Relaxed point defects in In2AlP3 (I-4m2)

Each is one defect in a periodic cell, named by the atoms that it adds and removes. Nearby atoms may have rearranged, and its site needn't be the most stable one. Unless it was free, the lattice is the bulk crystal's, which may come from another functional.

Ni in place of one Al atom (Al8In18NiP27, charge -1, atomic moments summing to 1.6 μB), loosely relaxed in r2SCAN:
54
Lattice="12.2037 0 0 0 12.2037 0 6.1018 6.1018 8.652" pbc="T T T"
Al 8.13 0.037 0.027
Ni 12.169 12.187 0.086
P 2.029 12.175 1.173
P 10.16 12.217 1.242
P 2.052 4.043 1.266
P 6.116 4.056 1.277
P 10.186 4.059 1.266
P 2.066 8.113 1.261
P 6.134 8.12 1.269
P 10.207 8.142 1.26
P 6.095 12.186 1.281
In 2.021 1.96 2.755
In 6.083 2.009 2.815
In 10.139 2.001 2.787
In 2.037 6.076 2.805
In 6.098 6.087 2.824
In 10.155 6.1 2.797
In 2.032 10.184 2.757
In 6.095 10.155 2.816
In 10.143 10.203 2.776
P 4.065 6.102 4.342
P 8.142 6.092 4.336
P 12.202 6.103 4.316
P 8.133 10.148 4.329
P 4.056 10.157 4.326
P 12.201 10.174 4.288
P 4.046 14.249 4.323
P 8.128 14.238 4.323
P 12.2 14.236 4.296
In 12.181 8.145 5.825
In 8.108 12.189 5.827
In 12.186 12.198 5.818
In 16.258 12.202 5.829
In 12.207 16.255 5.83
In 8.069 8.118 5.876
In 16.288 8.125 5.887
In 8.092 16.247 5.861
In 16.31 16.271 5.883
P 6.09 8.054 7.442
P 10.152 8.154 7.362
P 14.21 8.166 7.375
P 6.085 12.215 7.378
P 10.155 12.219 7.365
P 14.219 12.236 7.372
P 10.169 16.282 7.356
P 14.236 16.312 7.378
P 6.122 16.369 7.426
Al 10.179 6.111 8.642
Al 6.116 10.138 8.624
Al 10.184 10.18 8.643
Al 14.25 10.196 8.649
Al 6.138 14.289 8.618
Al 10.199 14.254 8.639
Al 14.27 14.274 8.645

Ni in place of one Al atom (Al8In18NiP27, charge +1, atomic moments summing to 1.4 μB), loosely relaxed in r2SCAN:
54
Lattice="12.2037 0 0 0 12.2037 0 6.1018 6.1018 8.652" pbc="T T T"
Al 8.142 4.101 0.003
Al 12.212 4.087 0.027
Al 0.008 8.15 0.011
P 1.972 12.197 1.157
P 10.289 12.19 1.152
P 2.064 4.068 1.27
P 6.119 4.055 1.279
P 10.174 4.067 1.278
P 2.066 8.115 1.26
P 6.122 8.111 1.276
P 10.179 8.112 1.271
P 6.117 12.187 1.277
In 2.008 2.008 2.775
In 6.09 2.017 2.809
In 10.151 1.991 2.768
In 2.038 6.083 2.824
In 6.106 6.081 2.812
In 10.151 6.081 2.833
In 2.002 10.148 2.772
In 6.097 10.144 2.8
In 10.165 10.16 2.772
P 4.087 6.102 4.343
P 12.211 6.11 4.32
P 4.068 10.173 4.32
P 8.135 10.163 4.319
P 12.2 10.189 4.3
P 4.06 14.24 4.323
P 8.128 14.232 4.321
P 12.193 14.23 4.293
P 8.127 6.093 4.351
In 12.185 8.139 5.817
In 8.115 12.194 5.833
In 12.182 12.209 5.831
In 16.243 12.201 5.841
In 12.182 16.256 5.809
In 8.108 8.111 5.868
In 16.248 8.109 5.869
In 8.09 16.254 5.875
In 16.261 16.27 5.872
P 10.169 8.167 7.37
P 14.215 8.169 7.382
P 6.082 12.221 7.366
P 10.154 12.222 7.362
P 14.212 12.226 7.368
P 10.166 16.277 7.364
P 14.212 16.283 7.371
P 6.093 8.075 7.486
P 6.087 16.393 7.492
Ni 6.13 6.132 8.648
Al 10.187 6.112 8.614
Al 14.25 6.111 8.632
Al 10.196 10.197 8.647
Al 10.202 14.245 8.639
Al 14.244 14.246 8.648

Ni in place of one Al atom (Al8In18NiP27, charge +3), relaxed in r2SCAN:
54
Lattice="12.2037 0 0 0 12.2037 0 6.1018 6.1018 8.652" pbc="T T T"
Al 12.196 4.104 0.042
Al 4.11 8.119 0.007
Al 12.231 8.13 0.067
P 1.958 12.167 1.119
P 10.303 12.205 1.082
P 2.056 4.06 1.257
P 6.113 4.055 1.276
P 10.149 4.071 1.254
P 2.086 8.102 1.289
P 6.136 8.113 1.287
P 10.176 8.113 1.271
P 6.135 12.19 1.275
In 2.002 2.014 2.781
In 6.088 2.018 2.799
In 10.152 2.011 2.772
In 2.031 6.06 2.843
In 6.095 6.075 2.802
In 10.138 6.077 2.832
In 2.029 10.141 2.793
In 6.113 10.148 2.794
In 10.187 10.158 2.764
P 4.091 6.109 4.347
P 12.192 6.094 4.32
P 4.094 10.198 4.322
P 8.151 10.17 4.322
P 12.208 10.197 4.295
P 8.121 14.221 4.321
P 12.189 14.221 4.281
P 4.07 14.254 4.322
P 8.118 6.086 4.36
In 12.159 8.136 5.798
In 8.118 12.188 5.844
In 12.175 12.201 5.842
In 12.177 16.243 5.807
In 8.113 8.102 5.862
In 16.24 8.133 5.85
In 16.248 12.217 5.851
In 8.112 16.253 5.869
In 16.258 16.291 5.879
P 10.16 8.158 7.385
P 14.2 8.188 7.353
P 6.087 12.238 7.369
P 10.155 12.216 7.367
P 14.212 12.241 7.356
P 10.172 16.254 7.385
P 14.212 16.281 7.37
P 6.062 8.061 7.522
P 6.101 16.406 7.559
Ni 6.137 6.138 8.648
Al 10.205 6.096 8.601
Al 14.228 6.131 8.576
Al 10.192 10.193 8.647
Al 14.217 10.213 8.634
Al 14.24 14.244 8.647

Ni in place of one Al atom (Al8In18NiP27, charge -3), loosely relaxed in r2SCAN:
54
Lattice="12.2037 0 0 0 12.2037 0 6.1018 6.1018 8.652" pbc="T T T"
Ni 0.039 0.054 0.008
Al 4.08 4.092 0.009
Al 8.157 4.093 0.011
Al 4.082 8.167 0.009
Al 8.161 8.173 0.01
Al 4.042 12.227 0.073
Al 8.222 12.235 0.061
P 10.351 12.194 1.108
P 1.95 12.189 1.151
P 2.049 4.056 1.277
P 6.12 4.069 1.299
P 10.193 4.056 1.277
P 2.058 8.123 1.289
P 6.124 8.128 1.298
P 10.192 8.129 1.285
P 6.14 12.202 1.276
In 2.046 1.928 2.734
In 2.054 10.247 2.748
In 10.145 10.271 2.728
In 10.145 14.111 2.723
In 6.105 2.01 2.849
In 2.037 6.081 2.829
In 10.123 6.084 2.825
In 6.109 10.184 2.837
In 6.086 6.097 2.869
P 12.188 6.093 4.334
P 4.062 10.178 4.338
P 8.159 10.16 4.33
P 12.206 10.163 4.288
P 12.203 14.234 4.281
P 4.051 14.273 4.34
P 8.163 14.272 4.335
P 4.055 6.117 4.387
P 8.121 6.113 4.389
In 12.171 8.144 5.843
In 8.1 12.214 5.82
In 12.19 12.198 5.801
In 16.275 12.226 5.837
In 12.175 16.234 5.845
In 8.02 8.157 5.939
In 16.338 8.169 5.927
In 7.998 16.256 5.947
In 16.366 16.258 5.945
P 10.148 8.16 7.398
P 14.212 8.17 7.385
P 10.161 12.233 7.369
P 14.219 12.237 7.375
P 6.089 12.253 7.397
P 10.146 16.302 7.394
P 14.22 16.305 7.385
P 6.077 8.06 7.522
P 6.084 16.47 7.566
Al 6.119 10.154 8.598
Al 6.123 14.337 8.611

Ni in place of one Al atom (Al8In18NiP27, charge -2, atomic moments summing to 0.8 μB), loosely relaxed in r2SCAN:
54
Lattice="12.2037 0 0 0 12.2037 0 6.1018 6.1018 8.652" pbc="T T T"
Al 4.071 0.02 0.024
Al 8.156 4.088 0
Al 8.181 12.219 0.04
P 1.977 12.196 1.115
P 10.284 12.187 1.136
P 2.064 4.067 1.266
P 6.125 4.06 1.289
P 10.191 4.062 1.268
P 2.062 8.103 1.259
P 6.123 8.108 1.284
P 10.189 8.105 1.261
P 6.123 12.185 1.278
In 2.042 1.948 2.72
In 10.148 1.94 2.721
In 2.034 10.217 2.713
In 10.15 10.216 2.72
In 6.101 2.006 2.832
In 2.044 6.083 2.824
In 10.132 6.081 2.822
In 6.098 10.156 2.824
In 6.094 6.083 2.854
P 12.197 6.092 4.321
P 4.046 10.146 4.32
P 8.153 10.149 4.315
P 12.206 10.167 4.266
P 12.206 14.226 4.264
P 4.05 14.251 4.325
P 8.157 14.255 4.32
P 4.065 6.103 4.375
P 8.128 6.101 4.377
In 12.187 8.145 5.816
In 8.112 12.199 5.81
In 12.188 12.195 5.788
In 16.261 12.196 5.818
In 12.186 16.231 5.818
In 8.051 8.141 5.921
In 16.322 8.134 5.928
In 8.045 16.245 5.92
In 16.321 16.248 5.919
P 10.171 8.161 7.374
P 14.208 8.16 7.381
P 6.087 12.221 7.363
P 10.165 12.224 7.353
P 14.213 12.221 7.357
P 10.167 16.291 7.373
P 14.21 16.288 7.378
P 6.096 8.076 7.527
P 6.088 16.38 7.504
Ni 6.119 6.117 8.647
Al 6.125 10.17 8.618
Al 10.195 10.191 8.646
Al 6.12 14.278 8.601
Al 10.194 14.255 8.641
Al 14.255 14.252 8.645

Ni in place of one Al atom (Al8In18NiP27, atomic moments summing to 2.1 μB), loosely relaxed in r2SCAN:
54
Lattice="12.2037 0 0 0 12.2037 0 6.1018 6.1018 8.652" pbc="T T T"
Al 0.011 4.075 0
Al 0.016 8.177 0.012
P 1.986 12.176 1.205
P 10.285 12.183 1.169
P 2.056 4.051 1.267
P 6.118 4.053 1.274
P 10.179 4.055 1.267
P 2.063 8.112 1.272
P 6.123 8.116 1.274
P 10.182 8.113 1.272
P 6.132 12.188 1.263
In 2.015 1.994 2.784
In 6.095 2.012 2.807
In 10.16 1.984 2.77
In 2.025 6.074 2.815
In 6.095 6.082 2.813
In 10.149 6.078 2.816
In 2.019 10.156 2.791
In 6.104 10.154 2.801
In 10.17 10.175 2.771
P 4.067 6.098 4.332
P 8.126 6.093 4.339
P 12.195 6.096 4.32
P 4.072 10.176 4.321
P 8.143 10.166 4.319
P 12.198 10.172 4.31
P 4.062 14.247 4.322
P 8.134 14.237 4.321
P 12.194 14.229 4.304
In 12.174 8.129 5.826
In 8.112 12.198 5.835
In 12.183 12.199 5.83
In 16.253 12.208 5.84
In 12.177 16.254 5.825
In 8.095 8.119 5.859
In 16.256 8.123 5.852
In 8.083 16.262 5.873
In 16.275 16.273 5.872
P 6.073 8.09 7.438
P 10.151 8.158 7.376
P 14.212 8.167 7.37
P 6.082 12.235 7.378
P 10.153 12.221 7.369
P 14.216 12.227 7.37
P 10.155 16.282 7.375
P 14.213 16.285 7.37
P 6.078 16.388 7.473
Ni 6.14 6.142 8.647
Al 10.175 6.114 8.642
Al 14.277 6.119 8.63
Al 10.189 10.19 8.647
Al 14.247 10.195 8.648
Al 10.194 14.248 8.647
Al 14.251 14.253 8.647

Ni in place of one Al atom (Al8In18NiP27, charge +2, atomic moments summing to 0.8 μB), loosely relaxed in r2SCAN:
54
Lattice="12.2037 0 0 0 12.2037 0 6.1018 6.1018 8.652" pbc="T T T"
Ni 0.012 0.027 0.002
Al 12.186 4.085 0.04
Al 0.026 8.149 0.033
P 1.938 12.167 1.132
P 10.293 12.221 1.146
P 2.048 4.05 1.259
P 6.104 4.051 1.276
P 10.149 4.069 1.277
P 2.079 8.109 1.268
P 6.126 8.116 1.277
P 10.183 8.13 1.263
P 6.103 12.188 1.273
In 1.982 2.002 2.776
In 6.072 2.016 2.802
In 10.132 2.009 2.792
In 2.027 6.069 2.822
In 6.095 6.08 2.798
In 10.142 6.092 2.828
In 2.01 10.134 2.792
In 6.099 10.145 2.796
In 10.174 10.163 2.784
P 4.081 6.112 4.336
P 8.114 6.087 4.342
P 12.198 6.099 4.316
P 4.075 10.191 4.322
P 8.131 10.163 4.322
P 12.201 10.188 4.306
P 4.051 14.25 4.324
P 8.105 14.22 4.324
P 12.181 14.223 4.298
In 12.167 8.129 5.816
In 8.108 12.184 5.842
In 12.176 12.202 5.843
In 16.24 12.216 5.848
In 12.192 16.251 5.813
In 8.093 8.094 5.863
In 16.226 8.125 5.852
In 8.101 16.246 5.855
In 16.252 16.297 5.867
P 10.145 8.153 7.372
P 14.201 8.184 7.374
P 6.077 12.224 7.372
P 10.146 12.21 7.364
P 14.209 12.236 7.366
P 10.166 16.256 7.36
P 14.22 16.295 7.386
P 6.062 8.05 7.496
P 6.113 16.417 7.507
Al 10.18 6.089 8.595
Al 14.237 6.136 8.624
Al 10.185 10.185 8.643
Al 14.222 10.214 8.649
Al 10.21 14.227 8.641
Al 14.242 14.249 8.649
